Relaxed structures from a DFT study of interstitial H near the interface of HfO2/SiO2 on Si(110)

They can include metastable forms and reference structures, such as a clean host or a free molecule. Learned potentials proposed many of the starting structures, and made any amorphous part.

A periodic cell (H5Hf34O130Si122, net moment 1 μB), relaxed in r2SCAN:
291
Lattice="10.8885 0 0 0 11.549 0 -0.6497 0.8591 35.8661" pbc="T T T"
Si 2.391 5.86 0.17
Si 6.704 7.982 0.249
Si 6.745 3.969 0.335
Si 8.008 6.005 0.268
Si 1.173 7.919 0.316
Si 2.533 9.877 0.25
Si 7.897 10.046 0.324
Si 6.487 0.385 0.507
Si 2.571 2.143 0.473
Si 8.09 2.06 0.511
Si 1.094 3.95 0.533
Si 1.216 0.236 0.558
Si 3.923 5.969 2.075
Si 5.303 7.914 2.175
Si 3.884 9.807 2.216
Si 5.35 4.074 2.267
Si 9.328 5.984 2.265
Si 10.718 7.92 2.28
Si 9.321 9.856 2.259
Si 5.179 0.212 2.392
Si 10.752 0.176 2.446
Si 9.424 2.106 2.412
Si 3.928 2.185 2.371
Si 10.685 4.061 2.441
Si 2.591 5.99 4.109
Si 6.639 0.188 4.236
Si 6.659 4.076 4.222
Si 8.008 5.999 4.207
Si 1.189 7.895 4.204
Si 6.616 7.895 4.154
Si 2.568 9.798 4.192
Si 7.993 9.81 4.205
Si 1.245 0.189 4.294
Si 7.983 2.123 4.257
Si 2.543 2.161 4.264
Si 1.206 4.092 4.298
Si 5.285 0.2 6.147
Si 5.29 4.065 6.134
Si 3.918 5.98 6.09
Si 9.366 5.989 6.136
Si 5.285 7.892 6.092
Si 10.747 7.895 6.15
Si 3.939 9.814 6.121
Si 9.365 9.812 6.138
Si 10.729 0.194 6.156
Si 3.939 2.137 6.153
Si 9.373 2.131 6.173
Si 10.73 4.069 6.217
Si 1.237 0.193 8.026
Si 8.001 5.983 8.045
Si 6.621 7.888 8.022
Si 6.643 0.204 8.067
Si 2.586 2.129 8.075
Si 8.011 2.131 8.102
Si 1.222 4.049 8.138
Si 6.648 4.051 8.061
Si 2.591 5.963 8.067
Si 1.238 7.902 8.063
Si 2.596 9.821 8.063
Si 7.986 9.808 8.062
Si 9.428 5.99 9.911
Si 5.268 7.88 9.948
Si -0.179 11.728 9.866
Si 3.912 2.135 10.025
Si 9.418 2.123 10.01
Si 5.33 4.024 10.014
Si 3.936 5.927 10.03
Si -0.126 7.914 9.973
Si 3.932 9.823 10.025
Si 9.364 9.814 9.975
Si 5.289 11.752 9.99
Si -0.144 4.069 10.072
Si 1.147 11.728 11.742
Si 6.87 4.015 11.827
Si 8.114 5.985 11.813
Si 6.728 7.865 11.772
Si 2.39 2.165 11.854
Si 1.266 7.859 11.876
Si 8.051 9.817 11.944
Si 6.692 11.77 11.873
Si 8.138 2.056 11.985
Si 2.57 5.935 11.988
Si 2.539 9.838 11.956
Si 1.052 4.068 12.13
Si 5.169 0.434 13.624
Si 3.843 2.337 13.614
Si 5.385 4.091 13.554
Si 5.405 7.997 13.663
Si 4.122 9.914 13.719
Si -0.088 11.696 13.699
Si 4.084 6.002 13.812
Si 9.312 5.988 13.821
Si -0.042 7.773 13.792
Si 9.527 9.677 13.832
Si 9.278 1.888 14.104
Si 10.487 3.988 14.17
O 1.277 11.823 14.672
H 5.864 0.671 14.892
H 8.32 6.209 14.912
O 6.394 8.334 14.931
O 3.281 2.78 15.136
O 5.629 3.947 15.226
O 0.864 7.796 15.198
O 3.507 5.476 15.3
O 8.804 9.314 15.278
O 3.877 9.674 15.341
O 8.3 1.446 15.38
O 0.309 4.219 15.672
Si 4.098 4.029 15.868
Si 7.319 9.205 15.919
O 6.898 10.765 16.109
Si 1.299 11.517 16.249
O 0.467 10.138 16.419
Si 7.686 0.556 16.613
Si 0.964 8.605 16.587
Si 3.493 9.888 16.873
O 2.753 11.332 16.916
O 0.572 1.149 17.013
Si -0.067 4.482 17.215
O 2.469 8.657 17.183
O 7.242 8.435 17.319
O 9.466 5.365 17.37
O 6.623 1.418 17.493
O 4.027 3.915 17.454
O 8.864 11.612 17.619
O 0.013 7.989 17.711
O 1.119 5.226 18.034
O 10.466 3.149 18.053
O 4.6 9.891 18.053
Si 0.522 1.906 18.416
O 7.113 5.839 18.637
Si 8.701 5.719 18.728
O 1.973 2.299 19.047
Si 6.558 1.762 19.086
Hf 6.9 7.893 19.148
O 9.039 7.294 19.181
Si 10.538 7.967 19.265
O 7.394 3.097 19.389
Hf 3.746 3.604 19.389
Hf 9.167 11.106 19.485
O -0.072 0.988 19.645
O 5.045 2.012 19.648
Si 1.324 5.507 19.638
O 4.807 7.85 19.58
Si 4.255 9.43 19.593
O 7.776 9.568 19.838
O 7.298 0.543 19.919
O 2.904 5.546 19.888
O 0.641 6.947 20.032
O 10.431 9.41 19.995
O 2.754 9.784 20.026
O 9.046 4.956 20.118
O 5.097 4.766 20.447
O 0.639 4.346 20.536
Hf 7.038 4.488 20.741
O 5.244 10.031 20.717
O 6.732 6.694 21.003
Hf 1.658 1.493 21.089
O 3.079 2.927 21.212
Hf 4.513 6.591 21.315
Hf 6.922 10.712 21.547
O 9.055 11.265 21.534
O 3.193 11.989 21.738
Hf 10.121 4.638 21.95
O 3.093 7.946 21.864
Hf 2.497 10.008 22.037
O 0.739 11.215 21.992
O 6.375 3.064 22.104
O 9.559 7.415 22.104
Hf 9.992 9.411 22.227
Hf 4.571 2.064 22.288
O 8.097 4.997 22.566
O 7.82 9.184 22.597
O 5.772 11.938 22.576
O 9.454 2.83 22.664
O 3.406 5.586 22.735
Hf 7.728 7.109 22.791
O 1.031 2.161 22.867
O 0.975 8.786 22.878
O 0.497 5.551 23.073
O 5.595 7.41 23.074
Hf 10.173 0.855 23.219
Hf 1.853 6.98 23.241
Hf 7.597 2.862 23.734
O 3.74 9.998 23.704
O 8.26 0.947 23.939
O 3.613 3.065 23.873
O 9.817 10.467 23.909
O 5.871 4.771 24.482
Hf 4.849 11.681 24.493
Hf 3.921 4.951 24.567
Hf 4.904 8.527 24.575
O 6.265 10.115 24.577
O 5.971 1.91 24.695
O 3.245 7.183 24.744
Hf 1.84 2.372 24.798
O 8.297 6.735 24.776
O 0.132 1.172 25.037
O 3.035 0.812 25.29
Hf 8.221 10.608 25.33
O 1.934 4.389 25.356
O 0.688 7.054 25.352
O 7.869 3.536 25.633
H 1.236 7.813 25.621
Hf 7.068 5.453 26.002
O 5.789 7.117 26
O 9.633 9.259 26.043
Hf 9.643 7.406 26.18
O 8.811 12.047 26.5
O 4.455 9.291 26.57
O 5.215 11.882 26.598
Hf 6.315 2.349 26.684
O 3.802 5.486 26.696
O 1.516 2.087 26.939
Hf 1.681 5.648 26.938
O 7.313 9.869 27.008
Hf -0.185 12.091 27.051
O 4.297 2.616 27.193
Hf 3.186 0.824 27.402
O 6.153 4.297 27.399
O 8.456 6.219 27.386
O 1.672 10.849 27.394
Hf 4.398 7.414 27.455
O 2.364 7.626 27.546
O 0.037 4.67 27.606
Hf 5.687 10.259 27.869
O -0.151 7.405 27.965
Hf 1.051 9.091 28.308
Hf 4.356 4.229 28.433
O 6.761 1.717 28.479
O -0.513 1.751 28.522
O 2.383 4.56 28.526
O 10.313 10.456 28.475
Hf 0.952 3.016 28.775
O 5.315 8.559 28.928
Hf 9.677 5.697 29.002
O 4.82 6.119 29.029
O 4.253 11.476 28.993
O 2.554 1.832 29.303
O 7.969 11.345 29.6
O 8.165 4.672 29.776
Si 9.416 10.665 29.817
Si 7.254 1.216 29.921
O 0.117 4.39 30.147
O 1.693 8.99 30.102
O 4.637 3.327 30.306
O 9.077 9.203 30.314
Hf 4.058 1.155 30.584
O 8.293 2.227 30.613
O 9.706 6.794 30.647
Hf 5.309 7.258 30.633
O 5.988 0.958 30.885
O -0.55 11.479 30.859
Si 8.11 3.762 31.104
O 7.172 7.533 31.078
Si 8.726 7.931 31.218
O 3.954 8.439 31.391
Si 2.36 8.497 31.514
O 0.372 2.329 31.564
Si -0.004 3.916 31.709
Si 5.137 4.067 31.716
O 4.788 5.619 31.698
O 6.729 3.898 31.921
O 1.785 7.03 31.89
Si -0.265 0.911 32.093
O 9.338 4.091 32.137
O 3.268 11.749 32.105
O 1.066 4.652 32.667
O 1.936 9.503 32.695
O 4.359 3.117 32.803
O 8.974 8.38 32.752
O 9.256 1.149 32.915
Si 2.242 11.032 33.129
O 0.833 11.811 33.065
Si 1.267 6.197 33.167
O -0.2 6.648 33.636
Si 9.567 7.705 34.075
Si 4.327 3.066 34.437
Si 8.956 1.173 34.495
O 2.256 6.41 34.454
O 2.718 10.973 34.688
O 8.138 2.512 34.915
O 2.787 3.072 34.924
O 5.096 4.416 34.933
O 8.412 6.899 34.868
H 5.146 8.812 34.927
O 8.18 11.346 34.888
O 5.022 1.7 34.983
O 10.249 8.851 34.994
O -0.505 1.272 35.208
H -0.498 4.636 35.257

A periodic cell (H5Hf34O130Si122, charge -1), relaxed in r2SCAN:
291
Lattice="10.8885 0 0 0 11.549 0 -0.6497 0.8591 35.8661" pbc="T T T"
Si 2.342 5.822 0.153
Si 2.48 9.828 0.242
Si 6.7 3.918 0.331
Si 7.955 5.957 0.283
Si 1.116 7.874 0.308
Si 6.663 7.941 0.265
Si 7.859 9.999 0.34
Si 6.449 0.341 0.508
Si 8.053 2.015 0.513
Si 2.53 2.097 0.481
Si 1.058 3.907 0.533
Si 1.173 0.193 0.555
Si 3.885 5.932 2.063
Si 5.267 7.875 2.189
Si 3.849 9.768 2.203
Si 5.312 4.033 2.265
Si 9.293 5.945 2.267
Si 10.681 7.88 2.282
Si 9.287 9.819 2.267
Si 10.717 0.14 2.447
Si 5.146 0.171 2.395
Si 3.893 2.145 2.374
Si 9.392 2.071 2.41
Si 10.657 4.026 2.446
Si 2.571 5.963 4.107
Si 6.62 0.164 4.234
Si 6.636 4.048 4.215
Si 7.984 5.97 4.212
Si 1.169 7.869 4.195
Si 6.596 7.87 4.162
Si 2.547 9.77 4.185
Si 7.971 9.782 4.218
Si 1.227 0.163 4.288
Si 2.523 2.133 4.274
Si 7.963 2.097 4.261
Si 1.189 4.067 4.298
Si 5.285 4.053 6.136
Si 3.915 5.973 6.086
Si 9.361 5.979 6.131
Si 5.282 7.882 6.109
Si 10.741 7.882 6.146
Si 3.936 9.807 6.105
Si 9.362 9.804 6.139
Si 5.28 0.189 6.152
Si 10.724 0.182 6.158
Si 3.935 2.129 6.155
Si 9.373 2.124 6.166
Si 10.729 4.06 6.224
Si 1.249 0.203 8.019
Si 8.011 5.986 8.047
Si 1.25 7.911 8.049
Si 6.636 7.896 8.037
Si 2.607 9.827 8.049
Si 6.657 0.214 8.061
Si 2.597 2.136 8.085
Si 8.023 2.138 8.098
Si 1.237 4.061 8.137
Si 6.658 4.059 8.056
Si 2.604 5.973 8.072
Si 7.999 9.816 8.072
Si 9.456 6.014 9.902
Si -0.15 11.754 9.868
Si 3.937 2.159 10.027
Si 9.447 2.151 9.996
Si 5.355 4.046 10.016
Si 3.965 5.953 10.033
Si -0.101 7.938 9.962
Si 5.301 7.902 9.978
Si 3.966 9.845 9.995
Si 9.393 9.842 9.978
Si 5.316 11.776 9.988
Si -0.114 4.095 10.077
Si 1.194 11.756 11.735
Si 6.911 4.049 11.821
Si 8.154 6.02 11.809
Si 6.772 7.902 11.813
Si 2.435 2.198 11.873
Si 1.301 7.894 11.855
Si 2.585 9.863 11.916
Si 8.084 9.859 11.95
Si 6.722 11.807 11.873
Si 8.18 2.088 11.972
Si 2.615 5.975 11.998
Si 1.1 4.107 12.13
Si 5.203 0.457 13.632
Si 3.894 2.375 13.636
Si 5.434 4.131 13.554
Si 5.473 8.037 13.73
Si 4.153 9.933 13.679
Si -0.028 11.709 13.698
Si 4.136 6.045 13.826
Si 9.36 6.031 13.81
Si -0.008 7.828 13.767
Si 9.54 9.714 13.845
Si 9.367 1.932 14.061
Si 10.542 4.039 14.161
O 1.339 11.81 14.675
H 5.902 0.654 14.905
H 8.372 6.25 14.908
O 6.377 8.391 15.069
O 3.353 2.82 15.168
O 5.698 3.997 15.225
O 0.918 7.883 15.161
O 8.399 1.486 15.34
O 3.566 5.513 15.316
O 8.827 9.322 15.296
O 3.782 9.662 15.271
O 0.336 4.282 15.678
Si 4.175 4.076 15.886
Si 7.365 9.264 16.005
O 6.981 10.842 16.144
Si 1.386 11.548 16.257
O 0.518 10.194 16.49
Si 7.818 0.62 16.593
Si 1.004 8.644 16.572
Si 3.529 9.867 16.829
O 2.838 11.334 16.925
O 0.735 1.24 16.999
Si -0.012 4.537 17.227
O 2.496 8.665 17.202
O 9.509 5.397 17.42
O 6.822 1.549 17.471
O 4.139 3.976 17.475
O 7.331 8.587 17.461
O 9.014 11.65 17.57
O 0.058 7.97 17.665
O 4.686 9.816 17.948
O 1.194 5.267 18.027
O -0.316 3.189 18.066
Si 0.689 1.989 18.405
O 7.176 5.972 18.736
Si 8.759 5.814 18.77
O 2.136 2.382 19.048
Si 6.729 1.859 19.064
O 9.15 7.371 19.218
Si -0.216 7.994 19.238
Hf 7.023 8.052 19.32
O 7.509 3.21 19.435
Hf 3.918 3.639 19.416
Hf 9.408 11.165 19.418
Si 4.44 9.376 19.505
O 0.119 1.039 19.619
O 5.201 2.041 19.575
Si 1.418 5.504 19.637
O 4.832 7.769 19.562
O 7.496 0.617 19.853
O 2.99 5.532 19.913
O -0.171 9.46 19.935
O 0.743 6.954 20.017
O 8.189 9.598 19.992
O 3.062 9.908 20.09
O 9.128 5.057 20.165
O 5.753 9.833 20.366
O 0.712 4.336 20.515
O 5.209 4.829 20.514
Hf 7.138 4.587 20.81
Hf 1.873 1.528 21.067
O 6.834 6.81 21.102
O 3.305 2.918 21.252
Hf 4.57 6.636 21.363
Hf 7.145 10.827 21.474
O 9.253 11.385 21.462
O 3.354 12.006 21.834
Hf 10.213 4.693 21.933
O 3.175 7.997 21.913
O 0.913 11.289 21.9
O 6.51 3.07 22.11
O 9.578 7.524 22.14
Hf 10.114 9.462 22.121
Hf 2.608 10.032 22.061
Hf 4.721 2.023 22.451
O 5.838 11.787 22.564
O 9.538 2.91 22.671
O 8.189 5.107 22.663
O 1.157 2.199 22.822
O 3.44 5.641 22.783
O 1.041 8.84 22.833
O 7.969 9.42 22.783
Hf 7.812 7.178 22.949
O 0.61 5.632 22.966
Hf 10.332 0.946 23.061
O 5.683 7.469 23.125
Hf 1.885 7.063 23.356
O 8.333 0.91 23.721
Hf 7.681 2.834 23.737
O 3.827 9.942 23.736
O 10.104 10.605 23.77
O 3.669 3.041 23.949
O 5.871 4.79 24.444
Hf 4.846 11.588 24.538
O 6.02 1.843 24.624
Hf 3.925 4.951 24.586
Hf 4.973 8.467 24.676
Hf 1.871 2.352 24.806
O 3.357 7.173 24.821
O 6.36 10.047 24.812
Hf 8.36 10.619 24.86
O 0.079 1.28 24.98
O 8.091 6.937 24.994
O 3.036 0.733 25.302
O 1.872 4.361 25.27
O 0.742 7.002 25.272
H 0.101 7.729 25.335
O 7.861 3.483 25.657
O 9.563 9.191 25.677
Hf 7.054 5.369 25.997
O 5.746 7.087 26.157
O 8.712 11.854 26.343
O 4.38 9.283 26.63
O 5.255 11.82 26.637
Hf 6.239 2.282 26.667
O 3.675 5.459 26.683
Hf 1.493 5.668 26.772
Hf 8.606 7.998 26.843
O 1.489 2.042 26.914
Hf -0.293 12.075 26.952
O 4.22 2.508 27.216
O 5.994 4.234 27.304
Hf 3.099 0.736 27.404
O 1.525 10.824 27.365
Hf 4.217 7.367 27.478
O 7.358 9.352 27.456
O -0.072 4.726 27.604
O 8.182 6.105 27.573
O 2.164 7.526 27.639
Hf 5.63 10.177 27.916
O 10.293 7.622 28.006
Hf 0.889 9.039 28.256
O 10.245 1.78 28.366
Hf 4.225 4.188 28.386
O 2.263 4.479 28.422
O 10.14 10.446 28.393
O 6.765 1.772 28.469
Hf 0.873 2.993 28.736
Hf 9.566 5.661 29.013
O 4.709 6.071 29.024
O 5.087 8.542 28.973
O 4.195 11.398 28.989
O 2.431 1.74 29.299
O 7.829 11.301 29.565
O 8.098 4.587 29.801
Si 9.296 10.642 29.77
Si 7.175 1.202 29.908
O 0.038 4.338 30.141
O 1.53 8.959 30.069
O 4.511 3.29 30.287
O 8.999 9.189 30.321
Hf 3.954 1.111 30.572
O 8.237 2.15 30.649
Hf 5.184 7.209 30.639
O 9.574 6.754 30.669
O 5.89 0.954 30.843
O 10.226 11.485 30.783
O 7.05 7.561 31.048
Si 8.04 3.689 31.128
Si 8.615 7.915 31.221
O 3.809 8.372 31.376
Si 2.212 8.447 31.468
O 0.295 2.28 31.551
Si -0.078 3.866 31.702
Si 5.047 4.005 31.698
O 4.711 5.561 31.703
O 1.648 6.975 31.844
O 6.639 3.822 31.908
Si -0.358 0.864 32.057
O 3.187 11.677 32.081
O 9.268 4.029 32.156
O 0.99 4.601 32.662
O 1.817 9.442 32.669
O 4.284 3.052 32.795
O 8.865 8.346 32.76
O 9.182 1.083 32.911
O 0.742 11.743 33.007
Si 1.174 6.153 33.147
Si 2.148 10.965 33.101
O -0.295 6.599 33.615
Si 9.488 7.665 34.071
Si 4.281 3.01 34.433
O 2.176 6.385 34.42
Si 8.918 1.118 34.499
O 2.63 10.919 34.655
O 8.106 2.462 34.918
O 2.745 3.021 34.929
O 5.058 4.36 34.919
O 8.344 6.854 34.87
H 5.103 8.771 34.944
O 8.147 11.294 34.903
O 4.982 1.646 34.976
O 10.192 8.803 34.981
O -0.53 1.222 35.184
H -0.539 4.587 35.261

A periodic cell (H5Hf34O130Si122, charge -1), relaxed in r2SCAN:
291
Lattice="10.8885 0 0 0 11.549 0 -0.6497 0.8591 35.8661" pbc="T T T"
Si 2.367 5.865 0.113
Si 6.702 7.968 0.241
Si 2.514 9.842 0.215
Si 6.736 3.953 0.323
Si 8 5.982 0.292
Si 1.122 7.911 0.294
Si 7.883 10.039 0.309
Si 2.57 2.145 0.428
Si 1.22 0.229 0.503
Si 6.47 0.384 0.469
Si 8.089 2.042 0.467
Si 1.085 3.949 0.499
Si 3.901 5.969 2.045
Si 5.29 7.91 2.165
Si 3.863 9.802 2.198
Si 3.908 2.182 2.349
Si 5.331 4.07 2.252
Si 9.313 5.977 2.285
Si 10.697 7.915 2.278
Si 9.308 9.86 2.251
Si 5.165 0.21 2.363
Si 10.761 0.172 2.413
Si 9.422 2.098 2.38
Si 10.684 4.057 2.421
Si 2.58 5.993 4.095
Si 6.622 0.194 4.218
Si 7.976 2.124 4.233
Si 6.643 4.076 4.211
Si 7.991 6 4.218
Si 1.175 7.899 4.2
Si 6.602 7.901 4.153
Si 2.559 9.801 4.188
Si 7.981 9.818 4.202
Si 1.232 0.191 4.284
Si 2.533 2.162 4.254
Si 1.195 4.093 4.288
Si 5.274 0.211 6.14
Si 5.28 4.072 6.13
Si 3.905 5.99 6.083
Si 9.351 6 6.145
Si 5.274 7.904 6.099
Si 3.925 9.825 6.126
Si 9.349 9.822 6.143
Si 10.717 0.203 6.153
Si 3.923 2.146 6.151
Si 9.358 2.14 6.164
Si 10.718 4.078 6.212
Si 10.736 7.906 6.153
Si 1.22 0.207 8.034
Si 6.606 7.906 8.04
Si 6.628 0.22 8.066
Si 2.572 2.145 8.079
Si 8.002 2.145 8.105
Si 1.206 4.066 8.139
Si 6.635 4.067 8.063
Si 2.579 5.98 8.066
Si 7.989 6.001 8.056
Si 1.225 7.92 8.073
Si 2.585 9.839 8.078
Si 7.975 9.825 8.076
Si 9.418 6.022 9.923
Si 10.706 11.745 9.889
Si 9.41 2.141 10.021
Si 3.892 2.155 10.035
Si 5.314 4.046 10.016
Si 3.918 5.953 10.037
Si -0.131 7.944 9.994
Si 5.252 7.908 9.974
Si 9.35 9.837 9.999
Si 5.274 11.772 9.993
Si -0.157 4.094 10.081
Si 3.911 9.847 10.055
Si 6.871 4.041 11.818
Si 8.093 6.028 11.817
Si 6.701 7.906 11.814
Si 1.131 11.745 11.782
Si 2.371 2.189 11.873
Si 1.246 7.904 11.917
Si 6.68 11.794 11.872
Si 8.132 2.074 12.002
Si 2.548 5.974 11.995
Si 8.043 9.844 11.98
Si 2.548 9.869 12.021
Si 1.035 4.096 12.145
Si 5.377 4.138 13.528
Si 5.179 0.483 13.637
Si 3.841 2.376 13.617
Si 5.409 8.042 13.74
Si -0.101 11.705 13.75
Si 4.079 6.05 13.803
Si 9.284 6.026 13.824
Si -0.061 7.81 13.845
Si 4.137 9.968 13.819
Si 9.485 9.7 13.91
Si 9.26 1.906 14.141
Si 10.437 4.019 14.17
O 1.279 11.797 14.707
H 5.919 0.765 14.87
H 8.282 6.232 14.907
O 6.386 8.344 15.025
O 3.298 2.822 15.145
O 5.641 4.002 15.196
O 0.851 7.843 15.246
O 3.501 5.513 15.282
O 8.284 1.489 15.425
O 8.764 9.341 15.357
O 3.955 9.79 15.457
O 0.207 4.28 15.684
Si 4.117 4.082 15.852
Si 7.279 9.251 16.029
O 6.868 10.827 16.145
Si 1.288 11.546 16.299
O 0.455 10.171 16.498
Si 0.976 8.64 16.645
Si 7.673 0.602 16.672
O 0.559 1.223 16.985
Si 3.506 9.95 16.987
O 2.724 11.375 17.009
Si -0.235 4.522 17.216
O 2.491 8.697 17.211
O 4.086 4.012 17.436
O 9.296 5.407 17.355
O 7.169 8.554 17.46
O 6.629 1.472 17.571
O 8.855 11.645 17.656
O 0.062 8.008 17.784
O 10.33 3.158 18.015
O 0.92 5.269 18.055
O 4.569 9.968 18.205
Si 0.498 2.002 18.381
Si 8.624 5.839 18.744
O 7.034 5.987 18.76
O 1.938 2.482 18.969
Si 6.609 1.91 19.145
O 9.006 7.413 19.166
Si 10.529 8.007 19.326
O 7.336 3.311 19.351
Hf 3.706 3.879 19.364
Hf 6.907 8.044 19.359
Hf 9.184 11.142 19.534
O -0.028 1.057 19.626
O 5.065 2.149 19.722
Si 1.16 5.473 19.668
O 2.744 5.577 19.806
O 4.838 7.971 19.831
Si 4.327 9.556 19.786
O 7.376 0.748 20.04
O 7.803 9.723 19.968
O 9.03 5.103 20.13
O 0.515 6.912 20.118
O 10.462 9.443 20.062
O 2.8 9.724 20.222
O 5.037 4.972 20.55
O 0.513 4.284 20.557
Hf 7.023 4.704 20.766
O 5.36 10.242 20.815
Hf 1.592 1.67 21.043
O 3.011 3.11 21.141
O 6.805 6.877 21.174
O 9.18 11.307 21.545
O 3.133 0.576 21.563
Hf 4.715 6.79 21.647
Hf 4.624 2.143 21.84
Hf 7.029 10.995 21.789
O 6.391 3.135 22.018
Hf 10.08 4.848 22.015
O 0.722 11.284 22.068
O 9.547 7.437 22.242
Hf 2.441 10.143 22.153
Hf 10.021 9.452 22.346
O 3.402 8.162 22.439
O 5.562 0.6 22.631
O 8.033 5.079 22.567
O 9.483 2.998 22.742
O 7.884 9.395 22.701
O 1.02 2.21 22.855
O 0.694 5.603 22.945
O 1.004 8.76 22.933
O 3.602 5.629 22.958
Hf 10.131 0.935 23.186
Hf 7.884 7.2 23.28
O 5.78 7.464 23.308
O 8.075 0.912 23.461
Hf 1.86 7.008 23.622
Hf 7.606 3.003 23.701
O 3.926 2.677 23.772
O 3.619 10.363 23.77
O 9.9 10.59 24.025
Hf 4.65 8.74 24.398
O 6.115 10.329 24.397
O 6.146 4.475 24.493
Hf 4.166 4.602 24.559
Hf 4.778 12.016 24.577
Hf 1.755 2.332 24.792
O 8.689 6.046 24.822
O 8.603 8.47 24.931
O -0.002 1.314 25.02
O 6.294 1.801 25.037
O 3.358 7.265 25.034
Hf 8.042 10.43 25.068
O 2.891 0.803 25.242
O 2.134 4.286 25.196
O 0.686 6.745 25.399
O 8.317 3.356 25.6
O 6.116 6.811 26.052
Hf 9.788 7.316 26.13
Hf 7.316 5.231 26.153
H -0.123 9.066 26.318
O 8.705 12.081 26.29
O 4.649 9.134 26.398
O 4.933 11.612 26.538
O 4.006 5.265 26.551
Hf 7.252 2.003 26.723
Hf 1.839 5.604 26.826
O 1.445 2.044 26.893
O 7.386 9.931 26.889
Hf -0.223 12.085 27.011
O 4.163 2.48 27.141
Hf 4.562 7.261 27.216
O 1.59 10.874 27.312
Hf 3.139 0.768 27.415
O 6.495 3.822 27.436
O 8.611 6.152 27.427
O 0.183 4.709 27.604
O 2.463 7.448 27.595
Hf 5.726 10.251 27.81
O -0.22 7.418 28.078
Hf 1.073 8.986 28.09
Hf 4.542 4.02 28.264
O 6.7 0.991 28.425
O 10.281 1.833 28.376
O 2.537 4.422 28.417
O 10.25 10.468 28.41
Hf 1.011 3.023 28.686
O 5.347 8.492 28.744
O 5.052 5.982 28.809
Hf 9.814 5.687 29.035
O 4.187 11.341 28.992
O 2.461 1.71 29.314
O 8.278 4.564 29.681
Si 9.565 10.566 29.876
O 8.027 11.054 29.938
Si 7.205 0.899 29.975
O 1.664 8.952 29.967
O 4.673 3.175 30.219
O 0.209 4.283 30.164
O 8.186 2.093 30.42
Hf 5.382 7.188 30.4
Hf 4.01 1.046 30.539
O 9.515 9.089 30.454
O 9.692 6.627 30.786
O 7.232 7.65 30.836
O -0.394 11.527 30.787
O 5.931 0.785 30.94
Si 8.128 3.622 30.969
Si 8.782 7.877 31.21
O 3.954 8.288 31.163
Si 2.366 8.425 31.331
O 4.872 5.548 31.505
Si 5.172 3.991 31.586
O 0.485 2.264 31.741
Si 0.025 3.826 31.722
O 6.76 3.792 31.807
O 1.763 6.98 31.802
Si -0.201 0.837 32.119
O 9.334 3.887 32.051
O 3.227 11.746 32.126
O 2.045 9.407 32.584
O 1.005 4.651 32.708
O 4.378 3.144 32.757
O 8.802 8.281 32.791
O 9.263 1.052 32.871
Si 1.247 6.211 33.11
Si 2.25 10.916 33.099
O 0.795 11.622 33.126
O -0.192 6.704 33.629
Si 9.521 7.685 34.08
Si 8.949 1.146 34.446
Si 4.333 3.083 34.377
O 2.243 6.432 34.409
O 2.729 10.839 34.669
O 5.013 1.712 34.95
O 8.118 2.483 34.866
O 2.797 3.088 34.892
O 5.096 4.423 34.916
O 8.45 6.825 34.94
H 5.141 8.788 34.924
O 8.18 11.328 34.886
O 10.178 8.86 34.994
O -0.523 1.292 35.18
H -0.527 4.627 35.243
